Relaxed structures from a DFT study of the CsCl-type RuSi(110) / 6.7 O atoms per nm² / CsCl-type RuSi(110) junction

They can include metastable forms and reference structures, such as a clean host or a free molecule. Learned potentials proposed many of the starting structures, and made any amorphous part.

One of the parted halves (4 O, 28 Ru and 28 Si atoms), relaxed in r2SCAN with the first 20 atoms held:
60
Lattice="7.1371 0 0 2.379 8.4111 0 0 0 34" pbc="T T F"
Ru 2.377 0.749 25.211
Si 4.756 1.59 25.211
Ru 7.135 2.431 25.211
Si 2.377 3.272 25.211
Ru 4.756 4.113 25.211
Si 7.135 4.954 25.211
Ru 2.377 5.795 25.211
Si 4.756 6.636 25.211
Ru 7.135 7.478 25.211
Si 2.377 8.319 25.211
Ru 5.945 0.749 27.271
Si 1.187 1.59 27.271
Ru 3.566 2.431 27.271
Si 5.945 3.272 27.271
Ru 1.187 4.113 27.271
Si 3.566 4.954 27.271
Ru 5.945 5.795 27.271
Si 8.324 6.636 27.271
Ru 3.566 7.478 27.271
Si 5.945 8.319 27.271
O 8.27 4.417 15.734
O 3.306 2.945 15.922
O 8.844 6.905 16.437
Si 1.825 3.211 16.687
Si 4.418 2.143 16.901
Si 7.974 5.52 16.947
Ru 7.168 8.233 16.922
O 6.482 6.229 16.958
Ru 6.794 2.132 17.06
Ru 2.299 0.814 17.167
Si 2.474 8.184 17.264
Ru 1.225 4.096 18.867
Si 1.14 1.653 19.036
Si 5.92 3.213 18.986
Si 3.483 5.067 19.033
Ru 5.885 5.664 19.019
Si 5.995 8.292 19.005
Ru 5.938 0.759 19.23
Ru 3.589 2.457 19.169
Ru 3.705 7.524 19.169
Si 7.14 4.989 20.933
Si 2.376 8.245 21.039
Si 4.734 1.586 21.122
Ru 7.17 2.512 21.117
Si 2.357 3.305 21.088
Ru 4.763 4.112 21.149
Ru 2.374 5.763 21.137
Si 4.802 6.561 21.081
Ru 2.361 0.791 21.196
Ru 7.077 7.464 21.17
Si 5.946 3.291 23.149
Si 3.55 4.963 23.126
Si 8.309 6.624 23.146
Si 5.943 8.308 23.138
Ru 5.956 0.761 23.157
Si 1.183 1.603 23.152
Ru 3.583 2.436 23.201
Ru 1.185 4.117 23.198
Ru 5.933 5.792 23.201
Ru 3.543 7.479 23.177

One of the parted halves (3 O, 28 Ru and 28 Si atoms), relaxed in r2SCAN with the first 20 atoms held:
59
Lattice="7.1371 0 0 2.379 8.4111 0 0 0 34" pbc="T T F"
Si 3.569 0 6.5
Ru 5.948 0.841 6.5
Si 1.19 1.682 6.5
Ru 3.569 2.523 6.5
Si 5.948 3.364 6.5
Ru 1.19 4.206 6.5
Si 3.569 5.047 6.5
Ru 5.948 5.888 6.5
Si 8.327 6.729 6.5
Ru 3.569 7.57 6.5
Si 0 0 8.56
Ru 2.379 0.841 8.56
Si 4.758 1.682 8.56
Ru 7.137 2.523 8.56
Si 2.379 3.364 8.56
Ru 4.758 4.206 8.56
Si 7.137 5.047 8.56
Ru 2.379 5.888 8.56
Si 4.758 6.729 8.56
Ru 7.137 7.57 8.56
Ru 5.947 0.843 10.561
Si 1.183 1.696 10.62
Ru 3.556 2.525 10.594
Si 5.928 3.375 10.647
Ru 8.326 4.209 10.585
Ru 5.932 5.879 10.599
Si 8.339 6.72 10.64
Ru 3.585 7.584 10.597
Si 5.953 8.403 10.622
Si 3.56 5.047 10.657
Ru 2.382 0.867 12.648
Ru 7.14 2.499 12.602
Si 7.154 5.043 12.648
Ru 2.351 5.911 12.621
Ru 7.118 7.612 12.598
Si 9.504 8.385 12.647
Si 4.743 1.714 12.671
Ru 4.774 4.17 12.653
Si 2.402 3.411 12.771
Si 4.756 6.667 12.755
Ru 5.952 0.862 14.607
Si 3.567 0.023 14.729
Si 1.202 1.616 14.734
Ru 8.288 4.144 14.651
Ru 6.038 5.932 14.655
Ru 3.535 7.572 14.685
Ru 3.576 2.481 14.812
Si 5.9 3.478 14.872
Si 8.43 6.555 14.972
Si 4.515 6.208 16.448
Si 7.056 0.07 16.617
Si 2.62 3.95 16.552
Ru 2.306 0.679 16.727
Si 4.93 1.687 16.656
Ru 7.249 2.483 16.67
Ru 7.123 7.719 16.692
O 3.602 5.092 17.233
O 5.265 7.201 17.555
O 1.637 3.332 17.693

One of the parted halves (1 O, 25 Ru and 25 Si atoms), relaxed in r2SCAN with the first 20 atoms held:
51
Lattice="7.1371 0 0 2.379 8.4111 0 0 0 34" pbc="T T F"
Ru 2.377 0.749 25.211
Si 4.756 1.59 25.211
Ru 7.135 2.431 25.211
Si 2.377 3.272 25.211
Ru 4.756 4.113 25.211
Si 7.135 4.954 25.211
Ru 2.377 5.795 25.211
Si 4.756 6.636 25.211
Ru 7.135 7.478 25.211
Si 2.377 8.319 25.211
Ru 5.945 0.749 27.271
Si 1.187 1.59 27.271
Ru 3.566 2.431 27.271
Si 5.945 3.272 27.271
Ru 1.187 4.113 27.271
Si 3.566 4.954 27.271
Ru 5.945 5.795 27.271
Si 8.324 6.636 27.271
Ru 3.566 7.478 27.271
Si 5.945 8.319 27.271
O 4.149 5.802 17.936
Si 3.369 4.728 18.898
Si 1.202 1.568 19.032
Si 5.893 3.269 18.996
Si 8.314 6.633 18.995
Si 6.018 8.358 19.042
Ru 5.954 0.749 19.124
Ru 3.559 2.382 19.141
Ru 8.247 4.074 19.129
Ru 5.98 5.892 19.099
Ru 3.653 7.544 19.113
Si 2.387 8.32 21.049
Si 4.76 1.587 21.077
Si 2.353 3.254 21.067
Ru 4.751 4.137 21.094
Si 7.128 4.963 21.054
Ru 2.4 5.789 21.081
Si 4.767 6.644 21.067
Ru 2.366 0.743 21.178
Ru 7.112 2.418 21.16
Ru 7.163 7.469 21.154
Si 5.934 3.277 23.149
Si 3.568 4.956 23.144
Ru 5.94 0.744 23.182
Si 1.179 1.59 23.166
Ru 3.57 2.443 23.163
Ru 1.191 4.123 23.153
Ru 5.944 5.789 23.163
Si 8.335 6.632 23.155
Ru 3.559 7.459 23.168
Si 5.955 8.318 23.162

One of the parted halves (4 O, 28 Ru and 28 Si atoms), relaxed in r2SCAN with the first 20 atoms held:
60
Lattice="7.1371 0 0 2.379 8.4111 0 0 0 34" pbc="T T F"
Si 3.569 0 6.5
Ru 5.948 0.841 6.5
Si 1.19 1.682 6.5
Ru 3.569 2.523 6.5
Si 5.948 3.364 6.5
Ru 1.19 4.206 6.5
Si 3.569 5.047 6.5
Ru 5.948 5.888 6.5
Si 8.327 6.729 6.5
Ru 3.569 7.57 6.5
Si 0 0 8.56
Ru 2.379 0.841 8.56
Si 4.758 1.682 8.56
Ru 7.137 2.523 8.56
Si 2.379 3.364 8.56
Ru 4.758 4.206 8.56
Si 7.137 5.047 8.56
Ru 2.379 5.888 8.56
Si 4.758 6.729 8.56
Ru 7.137 7.57 8.56
Ru 5.94 0.842 10.538
Si 1.186 1.679 10.61
Ru 3.549 2.529 10.614
Si 5.934 3.373 10.641
Ru 1.203 4.229 10.576
Ru 5.93 5.875 10.597
Si 8.352 6.716 10.647
Ru 3.581 7.584 10.601
Si 5.957 8.397 10.617
Si 3.562 5.06 10.684
Ru 7.165 2.487 12.543
Si 4.769 1.703 12.643
Si 7.176 5.02 12.637
Ru 7.125 7.624 12.565
Ru 2.387 0.822 12.671
Si 2.409 3.398 12.741
Ru 4.801 4.178 12.666
Ru 2.371 5.911 12.658
Si 2.38 8.372 12.678
Si 4.78 6.668 12.792
Ru 5.981 0.918 14.586
Ru 8.217 4.043 14.587
Si 3.618 0.019 14.714
Si 1.215 1.61 14.719
Ru 6.15 5.943 14.671
Ru 3.574 2.474 14.769
Ru 3.571 7.583 14.793
Si 5.851 3.477 14.887
Si 8.616 6.411 15.364
O 1.715 5.079 16.401
Si 4.67 6.184 16.482
Si 7.047 0.086 16.633
Si 4.944 1.714 16.623
Si 2.908 3.913 16.594
Ru 7.216 2.426 16.671
Ru 7.144 7.781 16.685
Ru 2.393 0.866 16.862
O 4.028 4.913 17.316
O 2.068 2.81 17.527
O 5.256 7.333 17.534

One of the parted halves (25 Ru and 25 Si atoms), relaxed in r2SCAN with the first 20 atoms held:
50
Lattice="7.1371 0 0 2.379 8.4111 0 0 0 34" pbc="T T F"
Ru 2.377 0.749 25.211
Si 4.756 1.59 25.211
Ru 7.135 2.431 25.211
Si 2.377 3.272 25.211
Ru 4.756 4.113 25.211
Si 7.135 4.954 25.211
Ru 2.377 5.795 25.211
Si 4.756 6.636 25.211
Ru 7.135 7.478 25.211
Si 2.377 8.319 25.211
Ru 5.945 0.749 27.271
Si 1.187 1.59 27.271
Ru 3.566 2.431 27.271
Si 5.945 3.272 27.271
Ru 1.187 4.113 27.271
Si 3.566 4.954 27.271
Ru 5.945 5.795 27.271
Si 8.324 6.636 27.271
Ru 3.566 7.478 27.271
Si 5.945 8.319 27.271
Si 1.186 1.586 18.991
Si 5.942 3.27 18.992
Si 3.563 4.951 18.99
Si 8.322 6.634 18.992
Si 5.942 8.317 18.991
Ru 5.943 0.747 19.118
Ru 3.564 2.429 19.118
Ru 1.184 4.11 19.118
Ru 5.943 5.794 19.118
Ru 3.563 7.474 19.118
Si 4.754 1.588 21.046
Si 2.375 3.27 21.045
Si 7.132 4.953 21.045
Si 4.754 6.635 21.046
Si 2.375 8.317 21.045
Ru 2.374 0.747 21.145
Ru 7.132 2.43 21.145
Ru 4.753 4.112 21.145
Ru 2.374 5.794 21.145
Ru 7.133 7.477 21.145
Ru 5.944 0.748 23.169
Si 1.186 1.589 23.154
Ru 3.565 2.43 23.169
Si 5.945 3.271 23.154
Ru 1.186 4.112 23.169
Si 3.565 4.954 23.154
Ru 5.945 5.795 23.169
Si 8.323 6.636 23.154
Ru 3.565 7.477 23.169
Si 5.944 8.318 23.155
